Relaxed structures from a DFT study of CH4 adsorbed on Si-terminated PtSi(011) (axes b < a < c)

They can include metastable forms and reference structures, such as a clean host or a free molecule. Learned potentials proposed many of the starting structures, and made any amorphous part.

A slab (CH4Pt48Si48), relaxed in rev-vdW-DF2 with the first 48 atoms held:
101
Lattice="13.2958 0 0 -5.9615 11.8844 0 0 0 25" pbc="T T F"
Si 6.135 1.099 6
Si 12.101 1.52 6
Si 1.321 4.07 6
Si 7.286 4.491 6
Si -3.494 7.041 6
Si 2.472 7.462 6
Si 4.988 10.012 6
Si -2.342 10.433 6
Pt 3.877 0.831 6.859
Pt 8.06 2.352 6.859
Pt -0.938 3.802 6.859
Pt 3.245 5.323 6.859
Pt 7.544 6.773 6.859
Pt -1.569 8.294 6.859
Pt 2.729 9.744 6.859
Pt 6.912 11.265 6.859
Pt 10.164 0.376 7.21
Pt 1.167 1.826 7.21
Pt 5.35 3.347 7.21
Pt 9.648 4.797 7.21
Pt 0.535 6.318 7.21
Pt 4.834 7.768 7.21
Pt -4.279 9.289 7.21
Pt 0.019 10.739 7.21
Si 7.906 0.108 8.069
Si 10.422 2.658 8.069
Si 3.091 3.079 8.069
Si 5.607 5.629 8.069
Si -1.723 6.051 8.069
Si 0.793 8.601 8.069
Si 6.758 9.022 8.069
Si -4.021 11.572 8.069
Si 4.608 0.151 9.099
Si 7.124 2.701 9.099
Si -0.206 3.122 9.099
Si 2.31 5.672 9.099
Si 8.275 6.093 9.099
Si -2.505 8.643 9.099
Si 3.461 9.065 9.099
Si 5.977 11.615 9.099
Pt 0.567 0.984 9.958
Pt 4.866 2.433 9.958
Pt 9.049 3.955 9.958
Pt 0.051 5.405 9.958
Pt 4.234 6.926 9.958
Pt 8.533 8.376 9.958
Pt -0.58 9.897 9.958
Pt 3.719 11.347 9.958
Pt 6.953 0.473 10.266
Pt 11.175 1.971 10.266
Pt 2.139 3.445 10.266
Pt 6.361 4.942 10.266
Pt -2.675 6.416 10.264
Pt 1.547 7.913 10.266
Pt 5.805 9.387 10.266
Pt -3.268 10.884 10.267
Si 2.845 1.302 11.121
Si 8.943 1.641 11.12
Si -1.969 4.273 11.12
Si 4.129 4.612 11.121
Si 6.511 7.245 11.12
Si -0.685 7.583 11.119
Si 1.697 10.215 11.12
Si 7.796 10.554 11.12
Si -0.436 1.228 12.288
Si 5.533 1.646 12.289
Si 8.044 4.198 12.289
Si 0.719 4.617 12.289
Si 3.231 7.17 12.289
Si 9.2 7.588 12.289
Si -1.584 10.141 12.289
Si 4.385 10.56 12.288
Pt 10.534 0.986 13.048
Pt 1.545 2.43 13.048
Pt 5.719 3.956 13.049
Pt 10.027 5.4 13.04
Pt 0.905 6.928 13.048
Pt 5.211 8.373 13.048
Pt -3.909 9.898 13.049
Pt 0.397 11.343 13.048
Pt 3.576 0.429 13.199
Pt 7.835 1.904 13.199
Pt -1.237 3.401 13.2
Pt 3.021 4.876 13.199
Pt 7.242 6.371 13.198
Pt -1.793 7.846 13.198
Pt 2.429 9.344 13.2
Pt 6.687 10.819 13.198
Si 1.295 0.173 14.164
Si 3.815 2.721 14.163
Si 9.777 3.145 14.164
Si -1 5.692 14.163
Si 4.962 6.116 14.165
Si 7.479 8.665 14.161
Si 0.147 9.086 14.164
Si 2.667 11.635 14.163
H 8.813 5.948 16.392
H -3.43 7.386 16.545
C 9.531 6.465 17.041
H -2.901 5.813 17.221
H 9.052 6.713 17.996

A slab (CH4Pt48Si48), relaxed in rev-vdW-DF2 with the first 48 atoms held:
101
Lattice="13.2958 0 0 -5.9615 11.8844 0 0 0 25" pbc="T T F"
Si 6.135 1.099 6
Si 12.101 1.52 6
Si 1.321 4.07 6
Si 7.286 4.491 6
Si -3.494 7.041 6
Si 2.472 7.462 6
Si 4.988 10.012 6
Si -2.342 10.433 6
Pt 3.877 0.831 6.859
Pt 8.06 2.352 6.859
Pt -0.938 3.802 6.859
Pt 3.245 5.323 6.859
Pt 7.544 6.773 6.859
Pt -1.569 8.294 6.859
Pt 2.729 9.744 6.859
Pt 6.912 11.265 6.859
Pt 10.164 0.376 7.21
Pt 1.167 1.826 7.21
Pt 5.35 3.347 7.21
Pt 9.648 4.797 7.21
Pt 0.535 6.318 7.21
Pt 4.834 7.768 7.21
Pt -4.279 9.289 7.21
Pt 0.019 10.739 7.21
Si 7.906 0.108 8.069
Si 10.422 2.658 8.069
Si 3.091 3.079 8.069
Si 5.607 5.629 8.069
Si -1.723 6.051 8.069
Si 0.793 8.601 8.069
Si 6.758 9.022 8.069
Si -4.021 11.572 8.069
Si 4.608 0.151 9.099
Si 7.124 2.701 9.099
Si -0.206 3.122 9.099
Si 2.31 5.672 9.099
Si 8.275 6.093 9.099
Si -2.505 8.643 9.099
Si 3.461 9.065 9.099
Si 5.977 11.615 9.099
Pt 0.567 0.984 9.958
Pt 4.866 2.433 9.958
Pt 9.049 3.955 9.958
Pt 0.051 5.405 9.958
Pt 4.234 6.926 9.958
Pt 8.533 8.376 9.958
Pt -0.58 9.897 9.958
Pt 3.719 11.347 9.958
Pt 6.953 0.473 10.265
Pt 11.175 1.971 10.266
Pt 2.139 3.445 10.266
Pt 6.361 4.942 10.266
Pt -2.676 6.416 10.266
Pt 1.547 7.913 10.266
Pt 5.806 9.387 10.265
Pt -3.267 10.884 10.266
Si 2.844 1.302 11.12
Si 8.943 1.641 11.12
Si -1.97 4.273 11.121
Si 4.129 4.612 11.121
Si 6.512 7.244 11.12
Si -0.685 7.583 11.121
Si 1.698 10.216 11.12
Si 7.797 10.554 11.118
Si -0.436 1.228 12.288
Si 5.532 1.648 12.288
Si 8.045 4.2 12.288
Si 0.719 4.618 12.288
Si 3.231 7.17 12.289
Si 9.202 7.588 12.288
Si -1.584 10.141 12.289
Si 4.387 10.559 12.289
Pt 10.534 0.986 13.047
Pt 1.545 2.431 13.048
Pt 5.719 3.957 13.049
Pt 10.027 5.401 13.048
Pt 0.905 6.927 13.049
Pt 5.213 8.372 13.046
Pt -3.909 9.899 13.049
Pt 0.397 11.345 13.046
Pt 3.576 0.43 13.199
Pt 7.834 1.906 13.198
Pt -1.238 3.401 13.2
Pt 3.021 4.877 13.2
Pt 7.244 6.372 13.199
Pt -1.793 7.847 13.199
Pt 2.429 9.343 13.2
Pt 6.689 10.818 13.195
Si 1.295 0.174 14.164
Si 3.814 2.721 14.163
Si 9.777 3.144 14.165
Si -1 5.692 14.163
Si 4.962 6.117 14.166
Si 7.484 8.662 14.161
Si 0.148 9.087 14.165
Si 2.664 11.636 14.158
H 4.69 9.706 16.436
H 5.418 11.339 16.366
C 5.25 10.461 17.003
H 6.217 10.045 17.311
H 4.678 10.755 17.892

A slab (CH4Pt48Si48), relaxed in rev-vdW-DF2 with the first 48 atoms held:
101
Lattice="13.2958 0 0 -5.9615 11.8844 0 0 0 25" pbc="T T F"
Si 6.135 1.099 6
Si 12.101 1.52 6
Si 1.321 4.07 6
Si 7.286 4.491 6
Si -3.494 7.041 6
Si 2.472 7.462 6
Si 4.988 10.012 6
Si -2.342 10.433 6
Pt 3.877 0.831 6.859
Pt 8.06 2.352 6.859
Pt -0.938 3.802 6.859
Pt 3.245 5.323 6.859
Pt 7.544 6.773 6.859
Pt -1.569 8.294 6.859
Pt 2.729 9.744 6.859
Pt 6.912 11.265 6.859
Pt 10.164 0.376 7.21
Pt 1.167 1.826 7.21
Pt 5.35 3.347 7.21
Pt 9.648 4.797 7.21
Pt 0.535 6.318 7.21
Pt 4.834 7.768 7.21
Pt -4.279 9.289 7.21
Pt 0.019 10.739 7.21
Si 7.906 0.108 8.069
Si 10.422 2.658 8.069
Si 3.091 3.079 8.069
Si 5.607 5.629 8.069
Si -1.723 6.051 8.069
Si 0.793 8.601 8.069
Si 6.758 9.022 8.069
Si -4.021 11.572 8.069
Si 4.608 0.151 9.099
Si 7.124 2.701 9.099
Si -0.206 3.122 9.099
Si 2.31 5.672 9.099
Si 8.275 6.093 9.099
Si -2.505 8.643 9.099
Si 3.461 9.065 9.099
Si 5.977 11.615 9.099
Pt 0.567 0.984 9.958
Pt 4.866 2.433 9.958
Pt 9.049 3.955 9.958
Pt 0.051 5.405 9.958
Pt 4.234 6.926 9.958
Pt 8.533 8.376 9.958
Pt -0.58 9.897 9.958
Pt 3.719 11.347 9.958
Pt 6.953 0.473 10.266
Pt 11.175 1.971 10.266
Pt 2.139 3.445 10.266
Pt 6.361 4.941 10.266
Pt -2.675 6.416 10.264
Pt 1.547 7.913 10.266
Pt 5.805 9.387 10.266
Pt -3.268 10.884 10.266
Si 2.844 1.302 11.121
Si 8.943 1.641 11.12
Si -1.969 4.273 11.119
Si 4.129 4.612 11.121
Si 6.511 7.245 11.119
Si -0.685 7.583 11.12
Si 1.697 10.215 11.12
Si 7.796 10.554 11.12
Si -0.436 1.228 12.288
Si 5.533 1.646 12.288
Si 8.044 4.198 12.288
Si 0.719 4.618 12.289
Si 3.231 7.17 12.289
Si 9.201 7.588 12.288
Si -1.584 10.14 12.289
Si 4.386 10.559 12.289
Pt 10.534 0.985 13.046
Pt 1.545 2.43 13.049
Pt 5.719 3.956 13.049
Pt 10.027 5.4 13.04
Pt 0.905 6.927 13.048
Pt 5.212 8.372 13.049
Pt -3.909 9.898 13.048
Pt 0.397 11.343 13.048
Pt 3.577 0.429 13.199
Pt 7.835 1.904 13.199
Pt -1.237 3.401 13.199
Pt 3.021 4.876 13.199
Pt 7.243 6.371 13.196
Pt -1.793 7.845 13.199
Pt 2.429 9.343 13.199
Pt 6.688 10.818 13.198
Si 1.295 0.172 14.163
Si 3.815 2.721 14.164
Si 9.777 3.144 14.16
Si -1.001 5.692 14.166
Si 4.963 6.115 14.165
Si 7.48 8.664 14.162
Si 0.147 9.086 14.163
Si 2.667 11.634 14.164
H 9.346 6.804 16.39
H 8.3 5.38 16.667
H 10.032 5.324 17.127
C 9.142 5.963 17.064
H 8.89 6.341 18.062

A slab (CH4Pt48Si48), relaxed in rev-vdW-DF2 with the first 48 atoms held:
101
Lattice="13.2958 0 0 -5.9615 11.8844 0 0 0 25" pbc="T T F"
Si 6.135 1.099 6
Si 12.101 1.52 6
Si 1.321 4.07 6
Si 7.286 4.491 6
Si -3.494 7.041 6
Si 2.472 7.462 6
Si 4.988 10.012 6
Si -2.342 10.433 6
Pt 3.877 0.831 6.859
Pt 8.06 2.352 6.859
Pt -0.938 3.802 6.859
Pt 3.245 5.323 6.859
Pt 7.544 6.773 6.859
Pt -1.569 8.294 6.859
Pt 2.729 9.744 6.859
Pt 6.912 11.265 6.859
Pt 10.164 0.376 7.21
Pt 1.167 1.826 7.21
Pt 5.35 3.347 7.21
Pt 9.648 4.797 7.21
Pt 0.535 6.318 7.21
Pt 4.834 7.768 7.21
Pt -4.279 9.289 7.21
Pt 0.019 10.739 7.21
Si 7.906 0.108 8.069
Si 10.422 2.658 8.069
Si 3.091 3.079 8.069
Si 5.607 5.629 8.069
Si -1.723 6.051 8.069
Si 0.793 8.601 8.069
Si 6.758 9.022 8.069
Si -4.021 11.572 8.069
Si 4.608 0.151 9.099
Si 7.124 2.701 9.099
Si -0.206 3.122 9.099
Si 2.31 5.672 9.099
Si 8.275 6.093 9.099
Si -2.505 8.643 9.099
Si 3.461 9.065 9.099
Si 5.977 11.615 9.099
Pt 0.567 0.984 9.958
Pt 4.866 2.433 9.958
Pt 9.049 3.955 9.958
Pt 0.051 5.405 9.958
Pt 4.234 6.926 9.958
Pt 8.533 8.376 9.958
Pt -0.58 9.897 9.958
Pt 3.719 11.347 9.958
Pt 6.953 0.473 10.266
Pt 11.175 1.971 10.267
Pt 2.139 3.445 10.265
Pt 6.361 4.941 10.266
Pt -2.676 6.416 10.265
Pt 1.546 7.913 10.266
Pt 5.806 9.387 10.266
Pt -3.268 10.884 10.266
Si 2.845 1.302 11.12
Si 8.944 1.641 11.121
Si -1.97 4.273 11.12
Si 4.13 4.612 11.119
Si 6.511 7.244 11.12
Si -0.686 7.583 11.12
Si 1.697 10.215 11.121
Si 7.796 10.554 11.121
Si -0.436 1.228 12.289
Si 5.534 1.646 12.288
Si 8.045 4.199 12.289
Si 0.719 4.617 12.289
Si 3.231 7.17 12.289
Si 9.199 7.59 12.288
Si -1.584 10.142 12.288
Si 4.386 10.56 12.288
Pt 10.534 0.985 13.049
Pt 1.546 2.429 13.045
Pt 5.72 3.956 13.049
Pt 10.025 5.402 13.046
Pt 0.905 6.927 13.048
Pt 5.212 8.372 13.048
Pt -3.91 9.899 13.049
Pt 0.398 11.343 13.048
Pt 3.577 0.429 13.199
Pt 7.836 1.905 13.199
Pt -1.239 3.4 13.199
Pt 3.022 4.875 13.196
Pt 7.243 6.372 13.199
Pt -1.795 7.848 13.198
Pt 2.429 9.343 13.2
Pt 6.688 10.819 13.199
Si 1.295 0.175 14.166
Si 3.817 2.719 14.161
Si 9.777 3.145 14.165
Si -1.004 5.694 14.158
Si 4.962 6.116 14.165
Si 7.481 8.664 14.163
Si 0.148 9.086 14.164
Si 2.667 11.634 14.163
H 0.87 3.497 16.4
H 1.65 5.106 16.387
C 1.44 4.219 16.999
H 2.386 3.765 17.317
H 0.857 4.51 17.881

A slab (CH4Pt48Si48), relaxed in rev-vdW-DF2 with the first 48 atoms held:
101
Lattice="13.2958 0 0 -5.9615 11.8844 0 0 0 25" pbc="T T F"
Si 6.135 1.099 6
Si 12.101 1.52 6
Si 1.321 4.07 6
Si 7.286 4.491 6
Si -3.494 7.041 6
Si 2.472 7.462 6
Si 4.988 10.012 6
Si -2.342 10.433 6
Pt 3.877 0.831 6.859
Pt 8.06 2.352 6.859
Pt -0.938 3.802 6.859
Pt 3.245 5.323 6.859
Pt 7.544 6.773 6.859
Pt -1.569 8.294 6.859
Pt 2.729 9.744 6.859
Pt 6.912 11.265 6.859
Pt 10.164 0.376 7.21
Pt 1.167 1.826 7.21
Pt 5.35 3.347 7.21
Pt 9.648 4.797 7.21
Pt 0.535 6.318 7.21
Pt 4.834 7.768 7.21
Pt -4.279 9.289 7.21
Pt 0.019 10.739 7.21
Si 7.906 0.108 8.069
Si 10.422 2.658 8.069
Si 3.091 3.079 8.069
Si 5.607 5.629 8.069
Si -1.723 6.051 8.069
Si 0.793 8.601 8.069
Si 6.758 9.022 8.069
Si -4.021 11.572 8.069
Si 4.608 0.151 9.099
Si 7.124 2.701 9.099
Si -0.206 3.122 9.099
Si 2.31 5.672 9.099
Si 8.275 6.093 9.099
Si -2.505 8.643 9.099
Si 3.461 9.065 9.099
Si 5.977 11.615 9.099
Pt 0.567 0.984 9.958
Pt 4.866 2.433 9.958
Pt 9.049 3.955 9.958
Pt 0.051 5.405 9.958
Pt 4.234 6.926 9.958
Pt 8.533 8.376 9.958
Pt -0.58 9.897 9.958
Pt 3.719 11.347 9.958
Pt 6.953 0.473 10.266
Pt 11.175 1.971 10.265
Pt 2.139 3.445 10.266
Pt 6.361 4.942 10.266
Pt -2.676 6.416 10.266
Pt 1.547 7.913 10.266
Pt 5.806 9.387 10.266
Pt -3.268 10.883 10.265
Si 2.845 1.302 11.12
Si 8.943 1.641 11.12
Si -1.97 4.274 11.119
Si 4.129 4.612 11.121
Si 6.512 7.244 11.121
Si -0.685 7.583 11.12
Si 1.698 10.215 11.121
Si 7.797 10.554 11.12
Si -0.437 1.227 12.289
Si 5.535 1.646 12.288
Si 8.045 4.199 12.288
Si 0.719 4.617 12.288
Si 3.231 7.17 12.288
Si 9.201 7.588 12.288
Si -1.581 10.14 12.288
Si 4.387 10.559 12.289
Pt 10.533 0.985 13.043
Pt 1.545 2.429 13.048
Pt 5.72 3.956 13.048
Pt 10.027 5.401 13.048
Pt 0.906 6.927 13.048
Pt 5.212 8.372 13.049
Pt -3.907 9.898 13.046
Pt 0.399 11.343 13.049
Pt 3.579 0.429 13.198
Pt 7.835 1.904 13.199
Pt -1.238 3.401 13.197
Pt 3.021 4.875 13.2
Pt 7.244 6.372 13.199
Pt -1.792 7.846 13.199
Pt 2.43 9.343 13.199
Pt 6.688 10.816 13.199
Si 1.298 0.17 14.158
Si 3.814 2.72 14.164
Si 9.775 3.145 14.161
Si -0.999 5.691 14.165
Si 4.962 6.115 14.163
Si 7.483 8.664 14.165
Si 0.149 9.086 14.163
Si 2.669 11.635 14.166
H 11.711 0.713 16.381
H -0.531 2.157 16.412
C 12.073 1.542 17.002
H 11.223 2.157 17.322
H 12.591 1.145 17.883
